Relaxed structures from a DFT study of these cases:
- (1-ethyl-1,4-cyclohexadiene)(ethylbenzene)ruthenium adsorbed on a full inhibitor layer of acetic acid (bound by AcOH → C2H3O2* + ½ H2; 7.6 per nm²) on bare Ru(0001)
- the reaction [C2H3O2]* + Ru(PhEt)(Et-chd) → [C2H3O2]Ru(PhEt)* + Et-chd (Ru(PhEt)(Et-chd) = (1-ethyl-1,4-cyclohexadiene)(ethylbenzene)ruthenium) at a full inhibitor layer of acetic acid (bound by AcOH → C2H3O2* + ½ H2; 7.6 per nm²) on bare Ru(0001)
- the reaction Ru(PhEt)(Et-chd) → Ru(PhEt)* + Et-chd* (Ru(PhEt)(Et-chd) = (1-ethyl-1,4-cyclohexadiene)(ethylbenzene)ruthenium) at a full inhibitor layer of acetic acid (bound by AcOH → C2H3O2* + ½ H2; 7.6 per nm²) on bare Ru(0001)
- (1-ethyl-1,4-cyclohexadiene)(ethylbenzene)ruthenium adsorbed on a full inhibitor layer of acetic acid (bound by AcOH → C2H3O2* + ½ H2; 7.6 per nm²), less one molecule per cell, on bare Ru(0001)
- the reaction [C2H3O2]* + Ru(PhEt)(Et-chd) → [C2H3O2]Ru(PhEt)* + Et-chd (Ru(PhEt)(Et-chd) = (1-ethyl-1,4-cyclohexadiene)(ethylbenzene)ruthenium) at a full inhibitor layer of acetic acid (bound by AcOH → C2H3O2* + ½ H2; 7.6 per nm²), less one molecule per cell, on bare Ru(0001)
- the reaction Ru(PhEt)(Et-chd) → Ru(PhEt)* + Et-chd* (Ru(PhEt)(Et-chd) = (1-ethyl-1,4-cyclohexadiene)(ethylbenzene)ruthenium) at a full inhibitor layer of acetic acid (bound by AcOH → C2H3O2* + ½ H2; 7.6 per nm²), less one molecule per cell, on bare Ru(0001)

They can include metastable forms and reference structures, such as a clean host or a free molecule. Learned potentials proposed many of the starting structures, and made any amorphous part.

A slab (C30H43O22Ru101, net moment 1.1 μB), relaxed in r2SCAN+rVV10 with the first 50 atoms held:
196
Lattice="13.485 0 0 -6.7425 11.6784 0 0 0 30" pbc="T T F"
Ru 0 1.557 6
Ru 2.697 1.557 6
Ru 5.394 1.557 6
Ru 8.091 1.557 6
Ru 10.788 1.557 6
Ru -1.349 3.893 6
Ru 1.348 3.893 6
Ru 4.045 3.893 6
Ru 6.742 3.893 6
Ru 9.439 3.893 6
Ru -2.697 6.229 6
Ru 0 6.229 6
Ru 2.697 6.229 6
Ru 5.394 6.229 6
Ru 8.091 6.229 6
Ru -4.046 8.564 6
Ru -1.349 8.564 6
Ru 1.348 8.564 6
Ru 4.045 8.564 6
Ru 6.742 8.564 6
Ru -5.394 10.9 6
Ru -2.697 10.9 6
Ru 0 10.9 6
Ru 2.697 10.9 6
Ru 5.394 10.9 6
Ru 1.348 0.779 8.126
Ru 4.045 0.779 8.126
Ru 6.742 0.779 8.126
Ru 9.439 0.779 8.126
Ru 12.136 0.779 8.126
Ru 0 3.114 8.126
Ru 2.697 3.114 8.126
Ru 5.394 3.114 8.126
Ru 8.091 3.114 8.126
Ru 10.788 3.114 8.126
Ru -1.349 5.45 8.126
Ru 1.348 5.45 8.126
Ru 4.045 5.45 8.126
Ru 6.742 5.45 8.126
Ru 9.439 5.45 8.126
Ru -2.697 7.786 8.126
Ru 0 7.786 8.126
Ru 2.697 7.786 8.126
Ru 5.394 7.786 8.126
Ru 8.091 7.786 8.126
Ru -4.046 10.121 8.126
Ru -1.349 10.121 8.126
Ru 1.348 10.121 8.126
Ru 4.045 10.121 8.126
Ru 6.742 10.121 8.126
Ru 0.001 1.566 10.25
Ru 9.436 3.884 10.24
Ru -2.694 6.23 10.241
Ru 8.08 6.234 10.246
Ru -5.397 10.901 10.248
Ru 5.394 10.904 10.243
Ru 8.091 1.55 10.255
Ru 2.698 1.56 10.262
Ru 5.394 1.558 10.262
Ru 10.788 1.559 10.257
Ru -1.347 3.893 10.255
Ru 1.349 3.9 10.261
Ru 4.048 3.894 10.262
Ru 6.741 3.89 10.26
Ru 0.003 6.232 10.258
Ru 2.7 6.23 10.259
Ru 5.396 6.224 10.267
Ru -4.045 8.56 10.25
Ru -1.35 8.566 10.258
Ru 1.355 8.563 10.258
Ru 4.059 8.555 10.266
Ru 6.738 8.556 10.251
Ru -2.702 10.896 10.261
Ru -0.008 10.898 10.26
Ru 2.699 10.897 10.26
Ru 9.432 5.477 12.237
Ru 6.729 10.111 12.249
Ru 1.341 0.747 12.288
Ru 4.055 0.788 12.306
Ru 6.762 0.751 12.3
Ru 9.48 0.784 12.308
Ru 12.133 0.783 12.288
Ru 0.02 3.121 12.296
Ru 2.667 3.135 12.308
Ru 5.376 3.094 12.307
Ru 8.093 3.109 12.289
Ru 10.788 3.157 12.295
Ru -1.372 5.449 12.286
Ru 4.05 5.443 12.287
Ru 6.783 5.419 12.316
Ru 1.351 5.49 12.309
Ru 5.438 7.749 12.334
Ru -2.713 7.785 12.293
Ru 0.015 7.778 12.294
Ru 2.732 7.813 12.309
Ru 8.1 7.779 12.267
Ru -4.104 10.121 12.288
Ru -1.389 10.095 12.31
Ru 1.325 10.139 12.295
Ru 4.065 10.099 12.287
O 11.978 0.807 14.348
H 4.724 5.106 14.346
O 1.301 0.506 14.362
O 6.872 0.565 14.368
O 9.73 0.843 14.379
O 4.135 0.936 14.388
O 5.265 2.883 14.378
O 0.195 3.11 14.363
O 2.44 3.169 14.397
O 8.075 3.208 14.358
O 10.811 3.432 14.381
O 7.133 5.242 14.4
O -1.553 5.37 14.364
O 1.285 5.738 14.4
O 0.096 7.641 14.358
O -2.734 7.942 14.361
O 2.864 8.073 14.405
O -1.615 9.892 14.384
O 4.06 9.964 14.354
O -4.518 10.143 14.364
O 1.208 10.28 14.369
O 5.723 7.646 14.465
C 10.862 0.862 14.933
C -2.146 4.424 14.947
C -2.223 8.938 14.943
C -5.075 11.126 14.935
C 0.63 11.241 14.942
C 4.713 1.9 14.952
C 1.307 3.1 14.951
C 7.629 4.215 14.957
C 0.707 6.719 14.951
C 3.451 9.044 14.958
H 3.404 6.092 15.073
C 4.424 5.738 15.213
C 5.413 6.867 15.381
H 4.457 4.916 16
C 10.915 0.96 16.432
C -2.238 4.512 16.447
C -2.344 8.985 16.441
C -5.362 11.016 16.407
C 0.506 11.187 16.439
C 4.778 1.915 16.451
C 1.264 3.031 16.451
C 7.702 4.225 16.455
C 0.743 6.786 16.452
C 3.483 9.114 16.459
O 5.846 7.044 16.584
H -6.375 11.376 16.591
H 11.664 1.701 16.708
H 5.826 1.879 16.748
H -2.458 5.541 16.736
H -5.254 9.988 16.744
H -0.54 11.322 16.706
H 9.945 1.236 16.839
H 0.461 2.363 16.761
H 4.367 2.857 16.816
H 8.188 3.32 16.815
H 10.488 3.836 16.829
H 1.057 4.034 16.829
H 8.236 5.115 16.793
H -0.149 6.295 16.847
H 1.631 6.282 16.834
H 0.736 7.827 16.771
H -3.129 8.309 16.775
H 4.518 9.231 16.783
H -2.561 10.004 16.76
H 2.92 9.99 16.778
H 0.854 10.231 16.821
H 4.483 11.675 16.841
H 7.826 0.323 16.883
H 4.238 1.073 16.882
H 2.215 2.691 16.855
H -1.271 4.234 16.872
H 6.689 4.292 16.867
H 3.063 8.218 16.909
H -1.393 8.682 16.882
H -4.671 11.659 16.957
Ru 4.671 5.836 17.719
H 2.028 4.818 18.753
H 6.332 2.819 19.034
H 3.883 3.2 18.977
C 3.006 5.176 19.049
C 4.071 4.249 19.175
H 2.402 7.262 19.175
C 3.215 6.555 19.277
H 7.441 4.13 19.4
C 5.385 4.664 19.505
C 4.532 6.998 19.533
C 5.606 6.061 19.639
H 4.746 8.058 19.595
C 6.493 3.673 19.698
H 6.616 6.428 19.787
C 6.578 3.195 21.149
H 7.39 2.478 21.274
H 5.647 2.713 21.454
H 6.755 4.033 21.825
